Relaxed structures from a DFT study of the reaction SiH3CH3(g) → SiH2CH3* + H* (dissociative adsorption) at the two atoms of one dimer (bare Ge and bare Ge) on clean Si(001)-2×1, with its top layer of Ge

They can include metastable forms and reference structures, such as a clean host or a free molecule. Learned potentials proposed many of the starting structures, and made any amorphous part.

A slab (CGe16H38Si97), relaxed in r2SCAN+rVV10 with the first 64 atoms held:
152
Lattice="15.3748 0 0 0 15.3748 0 0 0 27.5" pbc="T T F"
H 1.922 0.789 6
H 5.766 0.789 6
H 9.609 0.789 6
H 13.453 0.789 6
H 1.922 3.055 6
H 5.766 3.055 6
H 9.609 3.055 6
H 13.453 3.055 6
H 1.922 4.633 6
H 5.766 4.633 6
H 9.609 4.633 6
H 13.453 4.633 6
H 1.922 6.899 6
H 5.766 6.899 6
H 9.609 6.899 6
H 13.453 6.899 6
H 1.922 8.476 6
H 5.766 8.476 6
H 9.609 8.476 6
H 13.453 8.476 6
H 1.922 10.742 6
H 5.766 10.742 6
H 9.609 10.742 6
H 13.453 10.742 6
H 1.922 12.32 6
H 5.766 12.32 6
H 9.609 12.32 6
H 13.453 12.32 6
H 1.922 14.586 6
H 5.766 14.586 6
H 9.609 14.586 6
H 13.453 14.586 6
Si 1.922 1.922 6.968
Si 5.766 1.922 6.968
Si 9.609 1.922 6.968
Si 13.453 1.922 6.968
Si 1.922 5.766 6.968
Si 5.766 5.766 6.968
Si 9.609 5.766 6.968
Si 13.453 5.766 6.968
Si 1.922 9.609 6.968
Si 5.766 9.609 6.968
Si 9.609 9.609 6.968
Si 13.453 9.609 6.968
Si 1.922 13.453 6.968
Si 5.766 13.453 6.968
Si 9.609 13.453 6.968
Si 13.453 13.453 6.968
Si 0 1.922 8.327
Si 3.844 1.922 8.327
Si 7.687 1.922 8.327
Si 11.531 1.922 8.327
Si 0 5.766 8.327
Si 3.844 5.766 8.327
Si 7.687 5.766 8.327
Si 11.531 5.766 8.327
Si 0 9.609 8.327
Si 3.844 9.609 8.327
Si 7.687 9.609 8.327
Si 11.531 9.609 8.327
Si 0 13.453 8.327
Si 3.844 13.453 8.327
Si 7.687 13.453 8.327
Si 11.531 13.453 8.327
Si 3.897 0 9.685
Si 7.675 0 9.684
Si 11.581 0 9.685
Si 15.361 0 9.684
Si 3.86 3.844 9.685
Si 7.638 3.844 9.686
Si 11.544 3.841 9.68
Si 15.324 3.843 9.683
Si 3.896 7.688 9.686
Si 7.674 7.687 9.683
Si 11.58 7.688 9.683
Si 15.362 7.687 9.683
Si 3.86 11.531 9.685
Si 7.638 11.531 9.686
Si 11.542 11.533 9.681
Si 15.323 11.532 9.683
Si 1.946 0 10.963
Si 9.632 0 10.967
Si 1.899 3.843 10.962
Si 9.591 3.841 10.962
Si 1.945 7.688 10.964
Si 9.631 7.687 10.963
Si 1.899 11.533 10.962
Si 9.588 11.529 10.966
Si 5.792 0.001 11.122
Si 13.477 0.001 11.119
Si 5.743 3.846 11.124
Si 13.426 3.84 11.113
Si 5.791 7.687 11.122
Si 13.477 7.688 11.114
Si 5.743 11.529 11.124
Si 13.425 11.536 11.113
Si 1.921 1.922 12.3
Si 9.608 1.922 12.305
Si 1.918 5.764 12.3
Si 9.606 5.761 12.291
Si 1.916 9.611 12.299
Si 9.601 9.609 12.299
Si 1.922 13.453 12.3
Si 9.609 13.452 12.302
Si 5.768 1.923 12.518
Si 13.449 1.922 12.514
Si 5.771 5.769 12.524
Si 13.443 5.761 12.503
Si 5.77 9.606 12.524
Si 13.442 9.615 12.501
Si 5.768 13.452 12.518
Si 13.45 13.454 12.513
Si 3.77 1.792 13.793
Si 11.456 1.798 13.797
Si 0.07 2.05 13.79
Si 7.76 2.056 13.801
Si 0.059 5.626 13.781
Si 7.781 5.643 13.78
Si 3.767 5.89 13.794
Si 11.454 5.902 13.783
Si 3.765 9.48 13.792
Si 11.454 9.476 13.784
Si 0.057 9.749 13.78
Si 7.774 9.733 13.794
Si 0.071 13.324 13.79
Si 7.763 13.326 13.797
Si 3.771 13.58 13.794
Si 11.457 13.585 13.795
Ge 0.932 0 14.602
Ge 8.623 0.004 14.606
Ge 2.906 3.841 14.604
Ge 10.595 3.853 14.599
Ge 0.89 7.688 14.575
Ge 2.907 11.531 14.603
Ge 10.602 11.53 14.595
Ge 8.591 7.686 14.712
Ge 3.315 0 15.406
Ge 11.006 0.003 15.408
Ge 0.52 3.843 15.404
Ge 8.215 3.859 15.401
Ge 3.256 7.684 15.384
Ge 11.04 7.689 15.416
Ge 0.522 11.53 15.404
Ge 8.224 11.531 15.399
H 7.998 7.68 16.529
H 5.889 6.523 16.585
H 5.695 9.617 16.613
Si 6.707 7.49 17.347
C 5.934 9.16 17.575
H 5.007 9.064 18.144
H 6.61 9.827 18.111
H 7.193 6.887 18.61

A slab (CGe16H38Si97), relaxed in r2SCAN+rVV10 with the first 64 atoms held:
152
Lattice="15.3748 0 0 0 15.3748 0 0 0 27.5" pbc="T T F"
H 1.922 0.789 6
H 5.766 0.789 6
H 9.609 0.789 6
H 13.453 0.789 6
H 1.922 3.055 6
H 5.766 3.055 6
H 9.609 3.055 6
H 13.453 3.055 6
H 1.922 4.633 6
H 5.766 4.633 6
H 9.609 4.633 6
H 13.453 4.633 6
H 1.922 6.899 6
H 5.766 6.899 6
H 9.609 6.899 6
H 13.453 6.899 6
H 1.922 8.476 6
H 5.766 8.476 6
H 9.609 8.476 6
H 13.453 8.476 6
H 1.922 10.742 6
H 5.766 10.742 6
H 9.609 10.742 6
H 13.453 10.742 6
H 1.922 12.32 6
H 5.766 12.32 6
H 9.609 12.32 6
H 13.453 12.32 6
H 1.922 14.586 6
H 5.766 14.586 6
H 9.609 14.586 6
H 13.453 14.586 6
Si 1.922 1.922 6.968
Si 5.766 1.922 6.968
Si 9.609 1.922 6.968
Si 13.453 1.922 6.968
Si 1.922 5.766 6.968
Si 5.766 5.766 6.968
Si 9.609 5.766 6.968
Si 13.453 5.766 6.968
Si 1.922 9.609 6.968
Si 5.766 9.609 6.968
Si 9.609 9.609 6.968
Si 13.453 9.609 6.968
Si 1.922 13.453 6.968
Si 5.766 13.453 6.968
Si 9.609 13.453 6.968
Si 13.453 13.453 6.968
Si 0 1.922 8.327
Si 3.844 1.922 8.327
Si 7.687 1.922 8.327
Si 11.531 1.922 8.327
Si 0 5.766 8.327
Si 3.844 5.766 8.327
Si 7.687 5.766 8.327
Si 11.531 5.766 8.327
Si 0 9.609 8.327
Si 3.844 9.609 8.327
Si 7.687 9.609 8.327
Si 11.531 9.609 8.327
Si 0 13.453 8.327
Si 3.844 13.453 8.327
Si 7.687 13.453 8.327
Si 11.531 13.453 8.327
Si 3.895 0 9.684
Si 7.675 0 9.684
Si 11.581 -0.001 9.685
Si 15.36 0 9.684
Si 3.858 3.844 9.684
Si 7.639 3.844 9.686
Si 11.546 3.842 9.682
Si 15.323 3.844 9.685
Si 3.895 7.687 9.684
Si 7.674 7.687 9.683
Si 11.582 7.687 9.683
Si 15.36 7.687 9.685
Si 3.857 11.532 9.683
Si 7.639 11.531 9.685
Si 11.546 11.533 9.681
Si 15.322 11.531 9.685
Si 1.945 0.001 10.963
Si 1.899 3.845 10.964
Si 9.592 3.842 10.964
Si 1.945 7.688 10.964
Si 9.632 7.685 10.961
Si 1.898 11.532 10.963
Si 9.592 11.532 10.962
Si 9.631 15.373 10.965
Si 5.791 0 11.119
Si 13.477 -0.001 11.12
Si 5.742 3.845 11.12
Si 13.426 3.845 11.121
Si 5.79 7.686 11.118
Si 13.476 7.688 11.12
Si 5.74 11.532 11.117
Si 13.426 11.53 11.121
Si 1.921 1.922 12.3
Si 9.61 1.919 12.301
Si 1.921 5.766 12.302
Si 9.605 5.762 12.295
Si 1.92 9.61 12.3
Si 9.608 9.611 12.29
Si 1.921 13.454 12.3
Si 9.608 13.451 12.302
Si 5.765 1.922 12.515
Si 13.45 1.921 12.515
Si 5.768 5.765 12.518
Si 13.443 5.768 12.517
Si 5.766 9.61 12.51
Si 13.442 9.608 12.517
Si 5.766 13.453 12.515
Si 13.448 13.452 12.518
Si 3.769 1.796 13.793
Si 11.456 1.793 13.796
Si 0.072 2.049 13.791
Si 7.76 2.045 13.792
Si 0.068 5.636 13.792
Si 7.774 5.639 13.777
Si 3.772 5.896 13.795
Si 11.447 5.906 13.796
Si 3.771 9.485 13.789
Si 11.444 9.473 13.797
Si 0.068 9.739 13.79
Si 7.773 9.739 13.763
Si 0.072 13.323 13.792
Si 7.759 13.32 13.797
Si 3.77 13.585 13.792
Si 11.453 13.579 13.799
Ge 0.934 -0.001 14.602
Ge 2.908 3.846 14.604
Ge 10.595 3.847 14.593
Ge 0.927 7.688 14.599
Ge 2.909 11.534 14.601
Ge 10.584 11.527 14.6
Ge 8.622 15.371 14.605
Ge 8.554 7.693 14.702
Ge 3.317 0.002 15.406
Ge 11.004 0 15.409
Ge 0.523 3.843 15.404
Ge 8.216 3.844 15.388
Ge 3.309 7.693 15.399
Ge 11 7.689 15.432
Ge 0.527 11.53 15.404
Ge 8.201 11.514 15.395
H 7.662 7.899 16.371
H 6.066 6.145 16.808
Si 6.931 7.132 17.489
H 8.845 5.688 18.04
H 6.122 8.189 18.139
C 8.219 6.388 18.595
H 8.855 7.161 19.025
H 7.739 5.841 19.409

A slab (CGe16H38Si97), relaxed in r2SCAN+rVV10 with the first 64 atoms held:
152
Lattice="15.3748 0 0 0 15.3748 0 0 0 27.5" pbc="T T F"
H 1.922 0.789 6
H 5.766 0.789 6
H 9.609 0.789 6
H 13.453 0.789 6
H 1.922 3.055 6
H 5.766 3.055 6
H 9.609 3.055 6
H 13.453 3.055 6
H 1.922 4.633 6
H 5.766 4.633 6
H 9.609 4.633 6
H 13.453 4.633 6
H 1.922 6.899 6
H 5.766 6.899 6
H 9.609 6.899 6
H 13.453 6.899 6
H 1.922 8.476 6
H 5.766 8.476 6
H 9.609 8.476 6
H 13.453 8.476 6
H 1.922 10.742 6
H 5.766 10.742 6
H 9.609 10.742 6
H 13.453 10.742 6
H 1.922 12.32 6
H 5.766 12.32 6
H 9.609 12.32 6
H 13.453 12.32 6
H 1.922 14.586 6
H 5.766 14.586 6
H 9.609 14.586 6
H 13.453 14.586 6
Si 1.922 1.922 6.968
Si 5.766 1.922 6.968
Si 9.609 1.922 6.968
Si 13.453 1.922 6.968
Si 1.922 5.766 6.968
Si 5.766 5.766 6.968
Si 9.609 5.766 6.968
Si 13.453 5.766 6.968
Si 1.922 9.609 6.968
Si 5.766 9.609 6.968
Si 9.609 9.609 6.968
Si 13.453 9.609 6.968
Si 1.922 13.453 6.968
Si 5.766 13.453 6.968
Si 9.609 13.453 6.968
Si 13.453 13.453 6.968
Si 0 1.922 8.327
Si 3.844 1.922 8.327
Si 7.687 1.922 8.327
Si 11.531 1.922 8.327
Si 0 5.766 8.327
Si 3.844 5.766 8.327
Si 7.687 5.766 8.327
Si 11.531 5.766 8.327
Si 0 9.609 8.327
Si 3.844 9.609 8.327
Si 7.687 9.609 8.327
Si 11.531 9.609 8.327
Si 0 13.453 8.327
Si 3.844 13.453 8.327
Si 7.687 13.453 8.327
Si 11.531 13.453 8.327
Si 3.895 0 9.684
Si 7.675 0 9.684
Si 11.581 0 9.685
Si 15.359 0 9.684
Si 3.857 3.844 9.684
Si 7.639 3.844 9.684
Si 11.546 3.842 9.681
Si 15.322 3.844 9.685
Si 3.896 7.687 9.684
Si 7.675 7.687 9.682
Si 11.582 7.687 9.683
Si 15.36 7.687 9.684
Si 3.857 11.531 9.684
Si 7.639 11.531 9.684
Si 11.547 11.533 9.681
Si 15.322 11.531 9.685
Si 1.944 0 10.962
Si 9.631 0 10.968
Si 1.898 3.844 10.963
Si 9.592 3.842 10.96
Si 1.945 7.687 10.962
Si 9.632 7.688 10.962
Si 1.898 11.531 10.963
Si 9.592 11.533 10.96
Si 5.791 0 11.119
Si 13.475 0 11.121
Si 5.741 3.844 11.118
Si 13.426 3.844 11.12
Si 5.791 7.687 11.118
Si 13.476 7.687 11.12
Si 5.741 11.531 11.118
Si 13.426 11.53 11.12
Si 1.92 1.922 12.299
Si 9.607 1.923 12.303
Si 1.921 5.766 12.3
Si 9.605 5.76 12.289
Si 1.921 9.609 12.3
Si 9.605 9.615 12.289
Si 1.92 13.453 12.299
Si 9.606 13.452 12.302
Si 5.766 1.922 12.514
Si 13.447 1.922 12.516
Si 5.769 5.765 12.514
Si 13.444 5.766 12.517
Si 5.769 9.61 12.513
Si 13.443 9.608 12.517
Si 5.765 13.452 12.515
Si 13.447 13.452 12.517
Si 3.77 1.794 13.79
Si 11.453 1.796 13.798
Si 0.07 2.049 13.791
Si 7.758 2.052 13.797
Si 0.069 5.636 13.791
Si 7.775 5.633 13.77
Si 3.773 5.894 13.79
Si 11.445 5.901 13.791
Si 3.773 9.483 13.79
Si 11.445 9.474 13.792
Si 0.069 9.736 13.789
Si 7.776 9.739 13.769
Si 0.07 13.323 13.79
Si 7.758 13.322 13.796
Si 3.768 13.583 13.791
Si 11.452 13.579 13.797
Ge 0.932 -0.001 14.601
Ge 8.619 0 14.604
Ge 2.908 3.845 14.599
Ge 10.585 3.849 14.603
Ge 0.93 7.686 14.605
Ge 2.906 11.533 14.602
Ge 10.586 11.526 14.601
Ge 8.556 7.686 14.694
Ge 3.315 0.001 15.404
Ge 11 0 15.406
Ge 0.525 3.843 15.402
Ge 8.202 3.855 15.4
Ge 3.318 7.689 15.399
Ge 11 7.686 15.42
Ge 0.524 11.529 15.401
Ge 8.204 11.52 15.397
H 7.552 7.673 16.297
Si 7.906 7.819 17.791
H 8.771 9.012 17.894
H 8.648 6.586 18.135
H 5.747 8.884 18.316
H 5.641 7.128 18.484
C 6.276 7.995 18.662
H 6.439 8.09 19.738
